Relaxed structures: R-3m KYS2(10-14) on P-3m1 MgCl2(0001)

4 cells of KYS2(10-14) on 12 of MgCl2(0001), with [12-3-1] along [5-4-10]; the film is strained by +0.4% and −2.7% in the plane and +0.6% along its normal. The learned potential PET-MAD placed the film on the substrate, for up to three pairs of terminations. DFT then relaxed up to 6 Å on each side of the interface, with the rest of the substrate held and the rest of the film rigid, and the same atoms of each slab alone.

The interface (96 Cl, 28 K, 48 Mg, 56 S and 28 Y atoms), relaxed in r2SCAN+rVV10:
256
Lattice="-1.8074 9.3914 0 -14.459 0 0 0 0 56" pbc="T T F"
Cl -12.655 1.04 7.228
Cl -9.04 1.04 7.228
Cl -5.426 1.04 7.228
Cl -1.811 1.04 7.228
Cl -14.463 4.17 7.228
Cl -10.848 4.17 7.228
Cl -7.233 4.17 7.228
Cl -3.618 4.17 7.228
Cl -12.655 7.301 7.228
Cl -9.04 7.301 7.228
Cl -5.426 7.301 7.228
Cl -1.811 7.301 7.228
Mg -12.658 3.126 8.606
Mg -9.043 3.126 8.606
Mg -5.429 3.126 8.606
Mg -1.814 3.126 8.606
Mg -14.466 6.256 8.606
Mg -10.851 6.256 8.606
Mg -7.236 6.256 8.606
Mg -3.621 6.256 8.606
Mg -12.658 9.387 8.606
Mg -9.043 9.387 8.606
Mg -5.429 9.387 8.606
Mg -1.814 9.387 8.606
Cl -14.464 2.082 9.971
Cl -10.849 2.082 9.971
Cl -7.234 2.082 9.971
Cl -3.62 2.082 9.971
Cl -12.656 5.213 9.971
Cl -9.042 5.213 9.971
Cl -5.427 5.213 9.971
Cl -1.812 5.213 9.971
Cl -14.464 8.343 9.971
Cl -10.849 8.343 9.971
Cl -7.234 8.343 9.971
Cl -3.62 8.343 9.971
Cl -12.652 1.044 13.064
Cl -9.037 1.044 13.064
Cl -5.422 1.044 13.064
Cl -1.807 1.044 13.064
Cl -14.459 4.174 13.064
Cl -10.844 4.174 13.064
Cl -7.229 4.174 13.064
Cl -3.615 4.174 13.064
Cl -12.652 7.304 13.064
Cl -9.037 7.304 13.064
Cl -5.422 7.304 13.064
Cl -1.807 7.304 13.064
Mg -10.844 0 14.43
Mg -7.23 0 14.43
Mg -3.615 0 14.43
Mg 0 0 14.43
Mg -12.652 3.131 14.43
Mg -9.037 3.131 14.43
Mg -5.422 3.131 14.43
Mg -1.807 3.131 14.43
Mg -14.459 6.261 14.43
Mg -10.844 6.261 14.43
Mg -7.229 6.261 14.43
Mg -3.615 6.261 14.43
Cl -14.459 2.087 15.796
Cl -10.844 2.087 15.796
Cl -7.229 2.087 15.796
Cl -3.615 2.087 15.796
Cl -12.652 5.218 15.796
Cl -9.037 5.218 15.796
Cl -5.422 5.218 15.796
Cl -1.807 5.218 15.796
Cl -14.459 8.348 15.796
Cl -10.844 8.348 15.796
Cl -7.229 8.348 15.796
Cl -3.615 8.348 15.796
Cl -12.652 1.044 18.909
Cl -9.037 1.044 18.909
Cl -5.422 1.044 18.909
Cl -1.807 1.044 18.909
Cl -14.459 4.174 18.909
Cl -10.844 4.174 18.909
Cl -7.229 4.174 18.909
Cl -3.615 4.174 18.909
Cl -12.652 7.304 18.909
Cl -9.037 7.304 18.909
Cl -5.422 7.304 18.909
Cl -1.807 7.304 18.909
Mg -10.844 0 20.275
Mg -7.23 0 20.275
Mg -3.615 0 20.275
Mg 0 0 20.275
Mg -12.652 3.131 20.275
Mg -9.037 3.131 20.275
Mg -5.422 3.131 20.275
Mg -1.807 3.131 20.275
Mg -14.459 6.261 20.275
Mg -10.844 6.261 20.275
Mg -7.229 6.261 20.275
Mg -3.615 6.261 20.275
Cl -14.459 2.087 21.641
Cl -10.844 2.087 21.641
Cl -7.229 2.087 21.641
Cl -3.615 2.087 21.641
Cl -12.652 5.218 21.641
Cl -9.037 5.218 21.641
Cl -5.422 5.218 21.641
Cl -1.807 5.218 21.641
Cl -14.459 8.348 21.641
Cl -10.844 8.348 21.641
Cl -7.229 8.348 21.641
Cl -3.615 8.348 21.641
Cl -12.673 1.046 24.642
Cl -9.004 1.048 24.711
Cl -1.834 1.071 24.685
Cl -14.463 4.197 24.658
Cl -10.838 4.178 24.673
Cl -3.652 4.184 24.746
Cl -12.645 7.301 24.658
Cl -9.005 7.324 24.745
Cl -1.824 7.312 24.668
Cl -5.436 1.071 24.792
Cl -7.219 4.185 24.794
Cl -5.458 7.301 24.765
Mg -14.46 0.021 26.036
Mg -12.658 3.133 26.015
Mg -1.804 3.16 26.045
Mg -14.465 6.279 26.027
Mg -10.848 6.263 26.032
Mg -12.665 9.39 26.009
Mg -7.248 0.007 26.138
Mg -3.6 0.015 26.097
Mg -9.064 3.131 26.098
Mg -3.607 6.288 26.093
Mg -5.428 3.145 26.184
Mg -7.241 6.26 26.182
Cl -10.885 2.05 27.378
Cl -14.465 2.131 27.402
Cl -12.66 5.214 27.423
Cl -1.782 5.247 27.426
Cl -10.885 8.328 27.442
Cl -14.459 8.354 27.393
Cl -3.578 8.391 27.415
Cl -7.276 2.102 27.54
Cl -3.578 2.099 27.497
Cl -9.103 5.222 27.46
Cl -5.382 5.235 27.541
Cl -7.23 8.374 27.518
K -13.703 3.897 30.645
K -10.542 6.249 30.639
S -13.876 0.664 30.709
K -2.404 1.539 30.69
S -7.552 5.373 30.728
S -10.712 3.042 30.751
S -4.395 7.713 30.758
K -7.375 8.586 30.784
S -8.552 0.055 31.059
Y -11.257 0.436 31.108
S -5.381 2.394 31.059
Y -8.087 2.774 31.094
S -2.223 4.737 31.066
Y -4.933 5.119 31.089
S -13.516 7.096 31.057
Y -1.767 7.464 31.111
S -11.199 0.332 33.745
S -8.031 2.679 33.741
S -4.87 5.024 33.74
S -1.704 7.373 33.747
K -14.166 1.18 33.825
Y -5.322 2.301 33.824
K -11 3.531 33.837
Y -2.161 4.641 33.825
K -7.841 5.867 33.832
Y -13.451 6.988 33.821
K -4.675 8.214 33.848
Y -10.294 9.344 33.826
S -2.647 1.962 34
S -13.943 4.312 33.997
S -10.778 6.665 33.997
S -7.618 9.009 34.006
S -5.345 2.325 36.599
S -2.182 4.672 36.599
S -13.478 7.02 36.599
S -10.315 9.368 36.599
K -11.468 0.795 36.787
Y -2.657 1.968 36.787
K -8.305 3.143 36.787
Y -13.953 4.316 36.787
K -5.142 5.491 36.787
Y -10.79 6.664 36.787
K -1.979 7.839 36.787
Y -7.627 9.011 36.787
S -14.427 1.614 36.974
S -11.264 3.962 36.974
S -8.101 6.31 36.974
S -4.938 8.658 36.974
S -2.682 1.966 39.554
S -13.978 4.313 39.554
S -10.815 6.661 39.554
S -7.652 9.009 39.554
K -8.805 0.437 39.742
Y -14.453 1.609 39.742
K -5.642 2.785 39.742
Y -11.29 3.957 39.742
K -2.479 5.132 39.742
Y -8.127 6.305 39.742
K -13.775 7.48 39.742
Y -4.964 8.653 39.742
S -11.764 1.256 39.929
S -8.601 3.603 39.929
S -5.438 5.951 39.929
S -2.275 8.299 39.929
S -14.478 1.607 42.51
S -11.315 3.955 42.51
S -8.152 6.302 42.51
S -4.989 8.65 42.51
K -6.142 0.078 42.697
Y -11.79 1.25 42.697
K -2.979 2.426 42.697
Y -8.627 3.598 42.697
K -14.275 4.773 42.697
Y -5.464 5.946 42.697
K -11.112 7.121 42.697
Y -2.301 8.294 42.697
S -9.101 0.897 42.884
S -5.938 3.244 42.884
S -2.775 5.592 42.884
S -14.071 7.94 42.884
S -11.794 1.251 45.48
S -8.631 3.599 45.48
S -5.468 5.947 45.48
S -2.305 8.295 45.48
S -6.407 0.534 45.737
Y -9.12 0.917 45.664
K -14.732 2.043 45.664
S -3.244 2.882 45.737
Y -5.957 3.265 45.664
K -11.569 4.391 45.664
S -14.54 5.23 45.737
Y -2.795 5.613 45.664
K -8.407 6.738 45.664
S -11.377 7.577 45.737
Y -14.091 7.96 45.664
K -5.244 9.086 45.664
Y -6.349 0.435 48.388
S -9.058 0.824 48.422
Y -3.186 2.783 48.388
S -5.895 3.172 48.422
Y -14.482 5.131 48.388
S -2.732 5.52 48.422
Y -11.319 7.479 48.388
S -14.028 7.868 48.422
S -3.729 0.194 48.784
K -12.04 1.689 48.781
S -0.566 2.542 48.784
K -8.877 4.037 48.781
S -11.863 4.89 48.784
K -5.714 6.385 48.781
S -8.7 7.238 48.784
K -2.551 8.732 48.781

The strained slab of R-3m KYS2(10-14) alone (28 K, 56 S and 28 Y atoms), relaxed in r2SCAN+rVV10:
112
Lattice="-1.8074 9.3914 0 -14.459 0 0 0 0 32" pbc="T T F"
S -13.881 0.685 6.962
K -2.409 1.552 6.955
S -10.718 3.033 6.962
K -13.705 3.898 6.965
S -7.556 5.381 6.963
K -10.542 6.246 6.957
S -4.392 7.729 6.962
K -7.379 8.594 6.962
S -8.555 0.061 7.323
S -5.392 2.409 7.323
S -2.229 4.757 7.324
S -13.525 7.105 7.324
Y -11.263 0.441 7.362
Y -8.1 2.789 7.363
Y -4.937 5.137 7.363
Y -1.774 7.485 7.362
S -11.207 0.349 10.004
S -8.044 2.697 10.004
S -4.882 5.045 10.005
S -1.719 7.393 10.004
K -14.176 1.193 10.088
Y -5.333 2.312 10.087
K -11.013 3.542 10.086
Y -2.17 4.66 10.087
K -7.851 5.889 10.088
Y -13.466 7.009 10.087
K -4.687 8.236 10.086
Y -10.303 9.356 10.087
S -2.658 1.982 10.261
S -13.954 4.33 10.261
S -10.791 6.678 10.261
S -7.628 9.025 10.261
S -5.356 2.338 12.861
S -2.193 4.686 12.861
S -13.489 7.034 12.861
S -10.326 9.382 12.861
K -11.479 0.81 13.049
Y -2.668 1.982 13.049
K -8.316 3.157 13.049
Y -13.964 4.33 13.049
K -5.153 5.505 13.049
Y -10.801 6.678 13.049
K -1.99 7.853 13.049
Y -7.638 9.025 13.049
S -14.438 1.628 13.236
S -11.275 3.976 13.236
S -8.112 6.324 13.236
S -4.949 8.672 13.236
S -2.692 1.98 15.816
S -13.989 4.327 15.816
S -10.826 6.675 15.816
S -7.663 9.023 15.816
K -8.816 0.451 16.004
Y -14.464 1.623 16.004
K -5.653 2.799 16.004
Y -11.301 3.971 16.004
K -2.49 5.146 16.004
Y -8.138 6.319 16.004
K -13.786 7.494 16.004
Y -4.975 8.667 16.004
S -11.774 1.27 16.191
S -8.611 3.617 16.191
S -5.449 5.965 16.191
S -2.286 8.313 16.191
S -14.488 1.621 18.771
S -11.326 3.969 18.771
S -8.162 6.316 18.771
S -5 8.664 18.771
K -6.153 0.092 18.959
Y -11.801 1.264 18.959
K -2.99 2.44 18.959
Y -8.638 3.612 18.959
K -14.286 4.787 18.959
Y -5.475 5.96 18.959
K -11.123 7.135 18.959
Y -2.312 8.308 18.959
S -9.111 0.911 19.146
S -5.949 3.259 19.146
S -2.785 5.606 19.146
S -14.082 7.954 19.146
S -11.805 1.265 21.742
S -8.642 3.613 21.742
S -5.479 5.961 21.742
S -2.316 8.309 21.742
Y -9.131 0.931 21.926
K -14.743 2.057 21.926
Y -5.968 3.279 21.926
K -11.58 4.404 21.926
Y -2.805 5.627 21.926
K -8.417 6.752 21.926
Y -14.102 7.974 21.926
K -5.254 9.1 21.926
S -6.418 0.548 21.999
S -3.255 2.896 21.999
S -14.551 5.244 21.999
S -11.388 7.591 21.999
Y -6.36 0.449 24.65
Y -3.197 2.797 24.65
Y -14.493 5.145 24.65
Y -11.33 7.493 24.65
S -9.069 0.838 24.684
S -5.906 3.186 24.684
S -2.743 5.534 24.684
S -14.039 7.882 24.684
S -3.74 0.208 25.046
K -12.05 1.703 25.043
S -0.577 2.556 25.046
K -8.887 4.051 25.043
S -11.873 4.904 25.046
K -5.725 6.399 25.043
S -8.711 7.252 25.046
K -2.562 8.746 25.043
